Relaxed structures from a DFT study of interstitial Si in HfZrO4 (P-1)

They can include metastable forms and reference structures, such as a clean host or a free molecule. Learned potentials proposed many of the starting structures, and made any amorphous part.

A periodic cell (Hf12O48SiZr12, charge +2), relaxed in r2SCAN:
73
Lattice="-6.0065 5.1987 -5.2178 -6.0416 -5.2094 -5.2139 -3.3502 0.0228 10.493" pbc="T T T"
O -8.546 -0.879 -6.995
Zr -10.276 0.198 -6.711
Hf -7.393 -2.393 -6.311
Hf -7.381 2.773 -6.315
O -9.127 1.743 -6.025
O -10.921 -1.296 -5.313
O -6.297 -4.017 -5.096
O -11.426 1.254 -5.072
O -6.442 1.322 -5.132
O -8.13 -1.737 -4.411
O -8.168 3.484 -4.425
Hf -9.851 -2.809 -4.082
Hf -9.862 2.387 -4.131
Zr -12.062 -0.239 -3.669
Zr -7.029 -0.177 -3.733
O -8.682 0.896 -3.391
O -5.067 -1.148 -3.022
O -10.443 -1.357 -2.683
O -5.356 3.874 -2.73
O -5.851 -3.748 -2.476
O -10.955 1.361 -2.466
O -5.72 1.358 -2.499
O -7.533 -0.879 -1.809
O -2.466 -0.867 -1.821
O -7.65 4.311 -1.755
O -12.697 -0.81 -1.716
Zr -9.376 0.21 -1.471
Zr -14.436 0.191 -1.427
Zr -4.208 0.23 -1.396
Hf -6.444 2.808 -1.067
Hf -6.56 -2.448 -0.971
O -8.149 1.698 -0.774
O -3.033 1.717 -0.768
O -8.233 -3.473 -0.733
O -10.011 -1.276 -0.058
O -4.939 -1.292 -0.143
O -10.509 1.285 0.132
O -5.359 1.278 0.161
O -7.188 3.441 0.841
O -12.354 -1.764 0.89
O -7.222 -1.767 0.889
Hf -8.893 2.344 1.116
Hf -8.952 -2.792 1.166
Zr -0.974 -0.265 1.532
Zr -11.149 -0.222 1.565
Zr -6.045 -0.202 1.57
O -7.802 -4.355 1.845
O -7.768 0.846 1.838
O -12.897 0.858 1.852
O -2.642 0.899 1.856
O -4.454 -1.35 2.522
O -9.604 -1.351 2.552
O -9.45 3.821 2.58
O -10.108 1.378 2.732
O -10.045 -3.853 2.808
O -4.954 1.356 2.781
O -6.747 -0.869 3.492
Zr -3.373 0.214 3.743
Zr -8.5 0.249 3.781
Hf -5.555 -2.395 4.131
Hf -5.568 2.822 4.185
O -7.372 1.931 4.356
O -7.265 -3.477 4.514
O -9.164 -1.412 5.132
O -4.019 -1.304 5.182
O -9.153 3.917 5.179
O -4.474 1.275 5.397
O -6.426 -1.555 6.043
Si -7.566 -0.32 6.163
Hf -8.14 -2.996 6.345
Hf -8.093 2.467 6.281
Zr -4.844 -0.195 6.874
O -6.725 0.854 7.065

A periodic cell (Hf12O48SiZr12, charge +4), relaxed in r2SCAN:
73
Lattice="-6.0065 5.1987 -5.2178 -6.0416 -5.2094 -5.2139 -3.3502 0.0228 10.493" pbc="T T T"
O -8.568 -0.853 -7.046
Zr -10.346 0.107 -6.679
Hf -7.449 -2.387 -6.342
O -9.099 1.835 -6.28
Hf -7.02 2.912 -6.037
O -10.93 -1.319 -5.285
O -6.371 -3.956 -5.161
O -11.329 1.268 -5.103
O -6.217 1.285 -5.11
O -8.124 -1.768 -4.43
O -8.088 3.492 -4.442
Hf -4.977 -2.812 -4.256
Hf -9.848 -2.836 -4.106
Hf -9.853 2.438 -4.121
Zr -12.034 -0.219 -3.666
Zr -6.976 -0.22 -3.691
O -8.658 0.904 -3.488
O -10.446 -1.361 -2.7
O -5.333 -1.407 -2.734
O -5.299 3.827 -2.659
O -5.869 -3.88 -2.513
O -5.779 1.318 -2.483
O -10.94 1.375 -2.482
O -2.516 -1.227 -1.932
O -7.627 -0.862 -1.794
O -7.641 4.306 -1.757
O -12.71 -0.811 -1.718
Zr -9.368 0.209 -1.508
Zr -4.278 0.182 -1.508
Zr -14.433 0.271 -1.493
Hf -6.483 -2.391 -1.065
Hf -6.462 2.78 -1.053
O -8.175 -3.465 -0.765
O -8.189 1.744 -0.771
O -3.06 1.667 -0.832
O -10.005 -1.285 -0.086
O -4.892 -1.279 -0.099
O -10.503 1.248 0.117
O -5.392 1.252 0.132
O -7.202 -1.705 0.846
O -7.192 3.461 0.847
O -12.305 -1.742 0.895
Hf -8.904 -2.781 1.104
Hf -8.902 2.45 1.082
Zr -11.1 -0.284 1.507
Zr -6.036 -0.187 1.552
Zr -0.912 -0.193 1.609
O -7.734 -4.281 1.84
O -2.641 0.875 1.836
O -7.902 0.873 1.909
O -12.88 1.059 1.909
O -4.471 -1.353 2.513
O -9.584 -1.278 2.547
O -10.481 1.698 2.647
Si -12.064 2.392 2.597
O -9.441 3.942 2.619
O -10.084 -3.811 2.736
O -4.961 1.363 2.744
O -6.686 -0.829 3.61
Zr -3.354 0.238 3.731
Zr -8.357 0.18 3.8
Hf -5.545 2.83 4.146
Hf -5.538 -2.458 4.173
O -7.331 -3.366 4.488
O -7.299 1.807 4.483
O -9.188 -1.263 5.149
O -4.061 -1.271 5.181
O -4.453 1.306 5.345
O -8.964 4.029 5.303
O -6.249 -1.949 6.339
Hf -7.93 2.375 6.435
Zr -5.006 -0.114 6.778
O -6.811 0.798 7.069

A periodic cell (Hf12O48SiZr12), relaxed in r2SCAN:
73
Lattice="-6.0065 5.1987 -5.2178 -6.0416 -5.2094 -5.2139 -3.3502 0.0228 10.493" pbc="T T T"
O -8.486 -0.825 -7.016
Zr -10.271 0.197 -6.714
Hf -7.385 -2.379 -6.308
Hf -7.426 2.811 -6.313
O -9.126 1.734 -6.021
O -10.906 -1.257 -5.304
O -6.381 -3.896 -5.12
O -6.309 1.238 -5.093
O -11.423 1.278 -5.078
O -8.142 -1.732 -4.393
O -8.167 3.457 -4.388
Hf -9.851 -2.801 -4.114
Hf -4.794 2.336 -4.124
Hf -9.859 2.395 -4.099
Zr -6.976 -0.222 -3.668
Zr -12.058 -0.195 -3.648
O -8.704 0.875 -3.386
O -10.483 -1.335 -2.658
O -5.37 -1.348 -2.705
O -5.321 3.854 -2.734
O -5.821 -3.849 -2.508
O -5.864 1.364 -2.479
O -11.001 1.358 -2.417
O -12.866 -0.999 -1.808
O -2.537 -0.839 -1.781
O -7.621 4.353 -1.794
O -7.66 -0.864 -1.742
Zr -4.262 0.237 -1.496
Zr -9.382 0.257 -1.437
Hf -6.479 -2.385 -1.058
Hf -6.455 2.843 -1.077
O -8.193 -3.46 -0.772
O -8.135 1.773 -0.789
O -3.094 1.79 -0.821
O -4.915 -1.265 -0.096
O -9.957 -1.292 -0.033
O -5.381 1.299 0.141
Si -12.866 -0.089 0.228
O -10.346 1.426 0.189
O -7.178 3.521 0.791
O -12.468 -1.713 0.909
O -7.198 -1.75 0.864
Hf -8.936 -2.81 1.147
Hf -8.867 2.475 1.141
Zr -6.04 -0.202 1.547
Zr -0.926 -0.214 1.494
Zr -10.91 -0.113 1.625
O -7.804 -4.339 1.846
O -12.873 0.873 1.805
O -7.767 0.893 1.835
O -2.649 0.886 1.79
O -4.45 -1.349 2.525
O -9.625 3.892 2.519
O -9.45 -1.372 2.607
O -10.187 -3.787 2.735
O -10.004 1.42 2.817
O -4.929 1.388 2.751
O -6.677 -0.763 3.512
Zr -8.624 -4.994 3.73
Zr -3.342 0.241 3.727
Zr -8.439 0.247 3.799
Hf -5.581 -2.348 4.195
Hf -5.518 2.802 4.173
O -7.383 -3.252 4.376
O -7.278 1.764 4.499
O -4.01 -1.197 5.149
O -9.287 3.851 5.148
O -9.166 -1.242 5.202
O -4.496 1.326 5.359
O -6.344 -1.742 6.113
Hf -8.129 -2.731 6.324
Zr -5.18 -0.173 6.761
O -6.937 0.876 7.054

A periodic cell (Hf12O48SiZr12, charge +1, atomic moments summing to 0.7 μB), relaxed in r2SCAN:
73
Lattice="-6.0065 5.1987 -5.2178 -6.0416 -5.2094 -5.2139 -3.3502 0.0228 10.493" pbc="T T T"
O -8.541 -0.879 -6.996
Zr -10.273 0.193 -6.711
Hf -7.386 -2.382 -6.287
Hf -7.382 2.783 -6.339
O -9.144 1.761 -6.049
O -10.92 -1.291 -5.308
O -6.488 1.366 -5.178
O -6.299 -4.009 -5.094
O -11.42 1.254 -5.071
O -8.11 -1.737 -4.409
O -8.171 3.502 -4.44
Hf -9.821 -2.795 -4.078
Hf -9.841 2.376 -4.127
Zr -12.061 -0.232 -3.665
Zr -6.925 -0.154 -3.722
O -8.653 0.93 -3.378
O -5.05 -1.217 -2.949
O -10.445 -1.352 -2.683
O -5.362 3.851 -2.731
O -5.856 -3.783 -2.472
O -10.958 1.36 -2.468
O -5.745 1.36 -2.437
O -7.543 -0.883 -1.791
O -2.466 -0.841 -1.811
O -7.653 4.306 -1.756
O -12.703 -0.806 -1.716
Zr -9.354 0.213 -1.49
Zr -14.454 0.191 -1.428
Zr -4.211 0.233 -1.391
Hf -6.443 2.812 -1.054
Hf -6.545 -2.435 -0.99
O -8.152 1.709 -0.762
O -3.028 1.727 -0.771
O -8.219 -3.478 -0.735
O -10.012 -1.28 -0.062
O -4.941 -1.285 -0.125
O -10.51 1.273 0.125
O -5.342 1.289 0.181
O -7.198 3.455 0.848
O -12.361 -1.784 0.89
O -7.223 -1.762 0.872
Hf -8.905 2.343 1.118
Hf -8.947 -2.79 1.16
Zr -0.962 -0.271 1.529
Zr -11.153 -0.241 1.557
Zr -6.03 -0.21 1.563
O -7.797 -4.345 1.846
O -12.901 0.836 1.847
O -7.749 0.856 1.827
O -2.636 0.896 1.856
O -4.434 -1.352 2.523
O -9.599 -1.353 2.553
O -9.467 3.835 2.566
O -10.11 1.384 2.705
O -10.051 -3.849 2.805
O -4.946 1.355 2.792
O -6.744 -0.909 3.446
Zr -3.37 0.213 3.744
Zr -8.472 0.243 3.763
Hf -5.567 -2.402 4.138
Hf -5.577 2.825 4.189
O -7.377 1.94 4.338
O -7.271 -3.489 4.516
O -9.13 -1.406 5.148
O -4.038 -1.302 5.181
O -9.152 3.928 5.173
O -4.468 1.279 5.398
O -6.464 -1.565 6.048
Si -7.652 -0.302 6.149
Hf -8.128 2.394 6.272
Hf -8.129 -2.995 6.362
Zr -4.889 -0.185 6.865
O -6.749 0.844 7.077

A periodic cell (Hf12O48SiZr12, charge +3, atomic moments summing to 0.7 μB), relaxed in r2SCAN:
73
Lattice="-6.0065 5.1987 -5.2178 -6.0416 -5.2094 -5.2139 -3.3502 0.0228 10.493" pbc="T T T"
O -8.548 -0.883 -7.021
Zr -10.323 0.098 -6.691
Hf -7.412 -2.402 -6.313
O -9.055 1.791 -6.227
Hf -7.061 2.902 -6.075
O -10.933 -1.321 -5.291
O -6.339 -3.949 -5.128
O -11.328 1.264 -5.103
O -6.22 1.29 -5.125
O -8.091 3.515 -4.452
O -8.135 -1.757 -4.423
Hf -4.886 -2.774 -4.17
Hf -9.845 -2.836 -4.11
Hf -9.847 2.435 -4.132
Zr -12.04 -0.217 -3.664
Zr -6.982 -0.212 -3.696
O -8.657 0.93 -3.457
O -10.452 -1.361 -2.703
O -5.42 -1.307 -2.725
O -5.294 3.839 -2.669
O -5.861 -3.87 -2.487
O -10.95 1.375 -2.49
O -5.787 1.353 -2.487
O -2.542 -1.21 -1.945
O -7.666 -0.871 -1.785
O -7.635 4.31 -1.764
O -12.707 -0.809 -1.707
Zr -9.377 0.215 -1.506
Zr -4.286 0.192 -1.521
Zr -14.431 0.281 -1.463
Hf -6.483 -2.381 -1.073
Hf -6.471 2.791 -1.054
O -8.172 -3.468 -0.758
O -8.183 1.741 -0.761
O -3.049 1.66 -0.822
O -10.001 -1.292 -0.083
O -4.896 -1.277 -0.109
O -10.492 1.244 0.106
O -5.394 1.253 0.131
O -12.288 -1.775 0.897
O -7.202 -1.71 0.853
O -7.195 3.457 0.857
Hf -8.909 -2.79 1.113
Hf -8.921 2.45 1.088
Zr -11.099 -0.285 1.517
Zr -6.04 -0.188 1.549
Zr -0.886 -0.177 1.591
O -7.741 -4.29 1.844
O -12.84 0.904 1.846
O -2.628 0.888 1.837
O -7.922 0.868 1.913
O -4.467 -1.347 2.502
O -9.566 -1.296 2.566
O -10.551 1.723 2.621
Si -12.208 2.387 2.592
O -9.441 3.937 2.623
O -10.083 -3.822 2.748
O -4.957 1.362 2.741
O -6.674 -0.816 3.597
Zr -3.343 0.241 3.726
Zr -8.359 0.168 3.813
Hf -5.536 -2.451 4.171
Hf -5.543 2.829 4.152
O -7.329 -3.351 4.472
O -7.293 1.801 4.473
O -9.176 -1.255 5.17
O -4.02 -1.266 5.167
O -4.45 1.297 5.347
O -8.975 4.011 5.285
O -6.192 -1.936 6.251
Hf -7.939 2.384 6.421
Zr -5.015 -0.136 6.777
O -6.821 0.798 7.058

A periodic cell (Hf12O48SiZr12, charge +4), relaxed in r2SCAN:
73
Lattice="-6.0065 5.1987 -5.2178 -6.0416 -5.2094 -5.2139 -3.3502 0.0228 10.493" pbc="T T T"
O -8.499 -0.826 -7.03
Zr -10.274 0.214 -6.693
Hf -7.486 -2.458 -6.343
Hf -7.418 2.851 -6.261
O -9.133 1.794 -6.043
O -10.894 -1.284 -5.303
O -6.369 1.352 -5.179
O -6.26 -3.834 -5.108
O -11.41 1.27 -5.074
O -7.984 -1.759 -4.475
O -8.136 3.495 -4.399
Hf -4.752 -2.883 -4.067
Hf -9.827 -2.794 -4.124
Hf -9.838 2.386 -4.114
Hf -4.815 2.449 -4.129
Zr -12.039 -0.241 -3.675
Zr -6.947 -0.176 -3.652
O -8.66 0.863 -3.419
O -10.442 -1.39 -2.693
O -5.33 -1.397 -2.67
O -5.334 3.851 -2.694
O -5.858 -3.862 -2.47
O -10.948 1.321 -2.481
O -5.765 1.344 -2.518
O -7.626 -0.876 -1.775
O -2.468 -0.789 -1.802
O -7.637 4.323 -1.786
O -12.758 -0.95 -1.715
Zr -4.28 0.129 -1.502
Zr -9.363 0.182 -1.491
Zr -14.402 0.244 -1.409
Hf -6.442 2.822 -1.068
Hf -6.472 -2.404 -1.038
O -3.11 1.772 -0.934
O -8.203 -3.449 -0.753
O -8.156 1.721 -0.798
O -10.079 -1.321 -0.077
O -4.915 -1.263 -0.069
O -10.506 1.259 0.101
O -5.342 1.271 0.141
O -7.184 3.466 0.805
O -12.414 -1.848 0.85
O -7.214 -1.705 0.912
Hf -8.903 2.421 1.033
Hf -8.889 -2.806 1.117
Zr -11.282 -0.254 1.474
Zr -0.927 -0.191 1.543
Zr -5.997 -0.167 1.558
O -12.942 0.864 1.813
O -2.64 0.906 1.798
O -7.768 -4.344 1.866
O -7.777 0.917 1.864
O -4.507 -1.361 2.544
O -9.611 -1.34 2.542
O -10.243 1.464 2.633
O -9.448 3.829 2.604
O -10.037 -3.839 2.792
O -4.943 1.351 2.757
Zr -8.847 0.332 3.472
O -6.711 -0.762 3.738
Zr -3.328 0.225 3.73
Hf -5.491 -2.473 4.139
Hf -5.527 2.773 4.173
O -7.253 -3.418 4.508
O -7.288 1.389 4.588
O -3.977 -1.294 5.173
O -9.123 3.973 5.205
O -8.71 -0.922 5.294
Si -7.123 -0.219 5.336
O -4.472 1.238 5.39
O -6.33 -1.562 6.039
O -6.953 0.649 6.806
Zr -4.83 -0.196 6.924

A periodic cell (Hf12O48SiZr12, charge +3, atomic moments summing to 0.7 μB), relaxed in r2SCAN:
73
Lattice="-6.0065 5.1987 -5.2178 -6.0416 -5.2094 -5.2139 -3.3502 0.0228 10.493" pbc="T T T"
O -8.517 -0.843 -7.018
Zr -10.271 0.161 -6.672
Hf -7.397 -2.374 -6.301
O -9.004 1.815 -5.971
Si -7.155 2.747 -5.379
O -10.905 -1.272 -5.281
O -6.305 -3.94 -5.128
O -11.367 1.278 -5.1
O -6.322 1.352 -5.013
O -8.082 -1.777 -4.369
O -8.05 3.364 -4.157
Hf -9.848 -2.793 -4.105
Hf -9.912 2.391 -4.046
Zr -12.067 -0.215 -3.666
Zr -6.958 -0.235 -3.628
O -8.71 0.832 -3.436
O -5.315 -1.368 -2.698
O -10.497 -1.331 -2.68
O -5.255 3.897 -2.68
O -5.802 -3.841 -2.512
O -10.998 1.38 -2.463
O -5.808 1.383 -2.473
O -12.847 -0.892 -1.768
O -2.515 -0.776 -1.766
O -7.625 -0.837 -1.74
O -7.565 4.42 -1.713
Zr -14.548 0.205 -1.5
Zr -9.378 0.238 -1.493
Zr -4.249 0.252 -1.471
Hf -6.438 2.831 -1.069
Hf -6.453 -2.363 -1.05
O -8.165 -3.426 -0.79
O -8.188 1.796 -0.836
O -3.082 1.814 -0.82
O -10.021 -1.256 -0.09
O -4.861 -1.27 -0.071
O -10.506 1.311 0.144
O -5.375 1.302 0.144
O -12.362 -1.675 0.846
O -7.169 -1.728 0.85
O -7.179 3.479 0.821
Hf -8.877 -2.766 1.104
Hf -8.855 2.416 1.056
Zr -11.07 -0.278 1.519
Zr -5.999 -0.18 1.553
Zr -0.887 -0.101 1.63
O -7.805 -4.328 1.845
O -7.724 0.91 1.837
O -2.654 0.852 1.78
O -12.761 1.096 1.982
O -9.686 3.84 2.383
O -9.555 -1.349 2.531
O -4.452 -1.344 2.534
O -10.036 1.288 2.673
O -10.095 -3.811 2.756
O -4.933 1.383 2.757
Hf -11.557 2.598 2.81
O -6.756 -0.854 3.508
Zr -8.44 0.265 3.73
Zr -3.338 0.255 3.735
Hf -5.574 2.846 4.138
Hf -5.581 -2.376 4.171
O -7.326 -3.468 4.494
O -7.307 1.767 4.512
O -4.06 -1.205 5.089
O -9.145 -1.204 5.176
O -9.232 3.89 5.246
O -4.445 1.386 5.331
O -6.283 -1.758 6.223
Hf -8.181 -2.76 6.275
Hf -7.941 2.425 6.437
Zr -5.075 -0.001 6.713
O -6.864 0.898 7.067

A periodic cell (Hf12O48SiZr12, charge +3, atomic moments summing to 0.7 μB), relaxed in r2SCAN:
73
Lattice="-6.0065 5.1987 -5.2178 -6.0416 -5.2094 -5.2139 -3.3502 0.0228 10.493" pbc="T T T"
O -8.496 -0.853 -6.964
Zr -10.249 0.223 -6.723
Hf -7.317 -2.378 -6.282
Hf -7.313 2.822 -6.305
O -9.061 1.785 -6.07
O -10.894 -1.269 -5.323
O -6.203 -3.936 -5.128
O -11.379 1.301 -5.085
O -6.247 1.287 -5.092
O -8.032 -1.749 -4.38
O -8.048 3.466 -4.414
Hf -9.721 2.402 -4.18
Hf -9.745 -2.784 -4.126
Hf -4.785 -2.82 -4.041
Zr -11.943 -0.292 -3.714
Zr -6.869 -0.194 -3.682
O -8.594 0.893 -3.401
O -10.43 -1.366 -2.704
O -5.328 -1.357 -2.694
O -5.33 3.865 -2.699
O -10.897 1.275 -2.565
O -5.869 -3.834 -2.475
O -5.803 1.369 -2.478
O -12.734 -0.833 -1.754
O -7.687 4.294 -1.795
O -7.634 -0.872 -1.729
O -2.421 -0.784 -1.72
Zr -9.315 0.248 -1.503
Zr -4.205 0.241 -1.499
Zr -14.487 0.166 -1.417
Hf -6.465 -2.391 -1.059
Hf -6.448 2.833 -1.097
O -2.987 1.768 -0.805
O -8.197 -3.501 -0.726
O -8.181 1.752 -0.727
O -4.937 -1.215 -0.151
O -10.015 -1.23 -0.058
O -5.315 1.379 0.095
O -10.552 1.338 0.249
O -7.207 3.538 0.816
O -12.306 -1.771 0.893
Hf -9.05 -2.779 1.044
O -7.157 -1.766 0.98
Hf -8.832 2.422 1.187
Zr -0.893 -0.218 1.535
Zr -5.963 -0.002 1.468
Zr -11.18 -0.239 1.633
O -12.934 0.835 1.833
O -7.744 0.902 1.822
O -2.636 0.863 1.831
O -7.612 -4.098 1.996
O -4.554 -1.364 2.353
O -9.544 -1.355 2.56
O -9.464 3.923 2.58
O -10.017 -3.832 2.746
O -4.927 1.38 2.737
Hf -6.395 -2.59 2.783
O -10.033 1.407 2.782
O -6.749 -0.754 3.475
Zr -3.394 0.174 3.704
Zr -8.475 0.268 3.776
Hf -5.573 2.838 4.174
O -7.304 1.824 4.441
O -7.112 -3.36 4.56
Si -5.45 -2.507 5.111
O -9.072 -1.264 5.188
O -4.135 -1.347 5.231
O -9.084 3.946 5.19
O -4.487 1.271 5.348
O -6.262 -1.842 6.366
Hf -8.03 2.421 6.37
Zr -5.109 -0.1 6.878
O -6.876 0.856 7.037

A periodic cell (Hf12O48SiZr12, charge +2), relaxed in r2SCAN:
73
Lattice="-6.0065 5.1987 -5.2178 -6.0416 -5.2094 -5.2139 -3.3502 0.0228 10.493" pbc="T T T"
O -8.553 -0.905 -7.069
Zr -10.272 0.207 -6.696
Hf -7.41 -2.431 -6.341
Hf -7.329 2.848 -6.337
O -9.064 1.755 -6.062
O -10.908 -1.262 -5.324
O -6.36 -3.958 -5.152
O -11.371 1.288 -5.103
O -6.239 1.282 -5.136
O -8.083 -1.769 -4.422
O -8.076 3.423 -4.418
Hf -4.957 -2.799 -4.233
Hf -9.802 2.41 -4.153
Hf -9.822 -2.82 -4.132
Zr -11.996 -0.204 -3.666
Zr -6.92 -0.193 -3.749
O -8.663 0.848 -3.467
O -5.344 -1.365 -2.761
O -10.421 -1.365 -2.714
O -5.287 3.86 -2.716
O -5.808 -3.876 -2.54
O -5.836 1.368 -2.521
O -10.917 1.358 -2.433
O -7.609 -0.862 -1.816
O -7.639 4.305 -1.796
O -12.696 -0.848 -1.747
O -2.401 -0.676 -1.671
Zr -9.295 0.187 -1.559
Zr -14.459 0.201 -1.464
Zr -4.232 0.23 -1.531
Hf -6.446 -2.388 -1.096
Hf -6.433 2.823 -1.101
O -8.161 -3.467 -0.818
O -8.252 1.766 -0.777
O -3.108 1.808 -0.847
O -4.876 -1.271 -0.141
O -10.002 -1.213 -0.1
O -5.385 1.296 0.099
O -10.729 1.47 0.403
O -12.346 -1.758 0.844
O -7.198 -1.718 0.779
O -7.147 3.498 0.798
Hf -8.868 -2.852 1.09
Hf -8.802 2.477 1.12
Zr -0.92 -0.258 1.514
Zr -6.02 -0.191 1.488
Zr -11.067 -0.421 1.564
Si -11.583 2.294 1.723
O -7.705 -4.302 1.83
O -7.765 0.901 1.813
O -2.636 0.861 1.78
O -12.756 1.091 1.864
O -9.541 -1.419 2.522
O -4.454 -1.339 2.474
O -9.333 3.902 2.572
O -10.051 -3.858 2.74
O -4.935 1.36 2.731
O -10.087 1.239 2.779
O -6.762 -0.86 3.41
Zr -3.35 0.233 3.711
Zr -8.456 0.252 3.739
Hf -5.611 -2.345 4.039
Hf -5.541 2.81 4.143
O -7.273 1.767 4.428
O -7.335 -3.43 4.453
O -9.175 -1.265 5.116
O -4.085 -1.265 5.137
O -9.085 3.953 5.189
O -4.431 1.306 5.358
O -6.465 -1.762 6.024
Hf -8.042 2.395 6.341
Zr -5.067 -0.161 6.861
O -6.864 0.851 7.02

A periodic cell (Hf12O48SiZr12, charge +1, atomic moments summing to 0.7 μB), relaxed in r2SCAN:
73
Lattice="-6.0065 5.1987 -5.2178 -6.0416 -5.2094 -5.2139 -3.3502 0.0228 10.493" pbc="T T T"
O -8.501 -0.838 -6.971
Zr -10.24 0.249 -6.677
Hf -7.397 -2.419 -6.264
Hf -7.36 2.869 -6.268
O -9.075 1.792 -5.991
O -10.899 -1.249 -5.276
O -6.27 -3.936 -5.072
O -6.263 1.319 -5.107
O -11.366 1.315 -5.037
O -8.123 -1.735 -4.359
O -8.088 3.504 -4.362
Hf -9.826 -2.792 -4.077
Hf -9.808 2.431 -4.074
Hf -4.729 2.471 -4.076
Zr -6.912 -0.208 -3.681
Zr -12.021 -0.189 -3.644
O -8.62 0.913 -3.391
O -10.414 -1.322 -2.662
O -5.297 -1.319 -2.711
O -5.311 3.878 -2.667
O -5.808 1.392 -2.471
O -5.829 -3.81 -2.44
O -10.914 1.38 -2.426
O -2.476 -0.812 -1.767
O -12.711 -0.827 -1.699
O -7.589 -0.837 -1.749
O -7.605 4.365 -1.722
Zr -4.235 0.235 -1.497
Zr -9.302 0.267 -1.463
Zr -14.459 0.246 -1.411
Hf -6.426 -2.354 -1.033
Hf -11.474 -2.272 -1.025
Hf -6.432 2.853 -1.023
O -3.065 1.757 -0.766
O -8.122 -3.418 -0.743
O -8.139 1.776 -0.738
O -4.861 -1.228 -0.061
O -9.984 -1.189 -0.044
O -10.475 1.317 0.161
O -5.368 1.305 0.164
O -12.358 -1.719 0.855
O -7.161 -1.682 0.89
O -7.148 3.469 0.895
Hf -8.856 -2.77 1.171
Hf -8.892 2.436 1.161
Zr -11.216 -0.185 1.549
Zr -0.894 -0.176 1.571
Zr -6.008 -0.144 1.558
O -12.954 0.837 1.846
O -7.744 -4.314 1.867
O -7.801 0.876 1.884
O -2.633 0.901 1.86
O -9.621 -1.335 2.542
O -4.491 -1.31 2.592
O -9.461 3.856 2.621
O -10.027 -3.816 2.829
O -10.18 1.437 2.755
O -4.937 1.398 2.813
O -6.793 -0.788 3.57
Zr -8.761 0.206 3.688
Zr -3.309 0.271 3.796
Hf -5.496 -2.431 4.251
O -7.283 -3.395 4.461
O -7.174 1.721 4.457
Si -6.614 0.184 5.007
O -9.215 -1.296 5.175
O -3.9 -1.264 5.201
O -9.097 3.957 5.215
O -4.321 1.44 5.42
O -6.277 -1.845 6.181
Hf -8.052 -2.785 6.389
Zr -5.002 -0.15 6.844
O -6.851 0.962 7.059

A periodic cell (Hf12O48SiZr12, charge +1, atomic moments summing to 0.7 μB), relaxed in r2SCAN:
73
Lattice="-6.0065 5.1987 -5.2178 -6.0416 -5.2094 -5.2139 -3.3502 0.0228 10.493" pbc="T T T"
O -8.526 -0.848 -7.011
Zr -10.264 0.238 -6.716
Hf -7.418 -2.424 -6.308
Hf -7.379 2.851 -6.308
O -9.098 1.781 -6.031
O -10.919 -1.263 -5.315
O -6.295 -3.954 -5.111
O -11.388 1.299 -5.076
O -6.293 1.305 -5.143
O -8.149 -1.751 -4.402
O -8.111 3.489 -4.403
Hf -9.849 -2.806 -4.119
Hf -9.829 2.416 -4.115
Hf -4.755 2.457 -4.123
Zr -12.042 -0.208 -3.678
Zr -6.939 -0.222 -3.72
O -8.646 0.897 -3.432
O -10.437 -1.342 -2.699
O -5.327 -1.339 -2.745
O -5.332 3.866 -2.705
O -5.852 -3.827 -2.48
O -10.938 1.366 -2.467
O -5.815 1.376 -2.51
O -7.613 -0.849 -1.788
O -2.486 -0.825 -1.817
O -7.628 4.348 -1.76
O -12.733 -0.854 -1.732
Zr -4.25 0.206 -1.537
Zr -9.329 0.253 -1.501
Zr -14.473 0.228 -1.445
Hf -6.446 -2.366 -1.073
Hf -11.502 -2.302 -1.052
Hf -6.452 2.837 -1.062
O -8.138 -3.429 -0.782
O -3.091 1.746 -0.829
O -8.158 1.756 -0.777
O -10.011 -1.197 -0.081
O -4.875 -1.24 -0.1
O -10.502 1.314 0.126
O -5.386 1.288 0.128
O -12.376 -1.742 0.834
O -7.173 -1.691 0.852
O -7.164 3.454 0.854
Hf -8.864 -2.77 1.139
Hf -8.909 2.418 1.123
Zr -11.231 -0.194 1.516
Zr -6.024 -0.153 1.532
Zr -0.922 -0.193 1.536
O -7.764 -4.329 1.83
O -12.962 0.846 1.81
O -2.658 0.885 1.818
O -7.809 0.867 1.852
O -9.638 -1.342 2.507
O -4.509 -1.325 2.557
O -9.467 3.834 2.585
O -10.194 1.421 2.717
O -10.041 -3.823 2.794
O -4.954 1.383 2.78
O -6.817 -0.808 3.552
Zr -8.76 0.194 3.659
Zr -3.333 0.26 3.763
Hf -5.519 -2.434 4.202
O -7.297 -3.423 4.429
O -7.195 1.686 4.446
O -9.243 -1.312 5.14
Si -6.659 0.13 5.058
O -3.911 -1.282 5.168
O -9.116 3.94 5.179
O -4.319 1.437 5.391
O -6.355 -1.785 6.095
Hf -8.092 -2.803 6.346
Zr -4.976 -0.151 6.802
O -6.9 0.884 6.954
